Relaxed crystal structures

HfTi2Sb (P42/mmc), relaxed in PBEsol:
{"group": "P4_2/mmc", "cell": {"a": 5.254, "c": 5.346}, "sites": [["Hf", "2e", 0, 0, 0.25], ["Ti", "4k", 0.2502, 0.5, 0.5], ["Sb", "2c", 0, 0.5, 0]]}
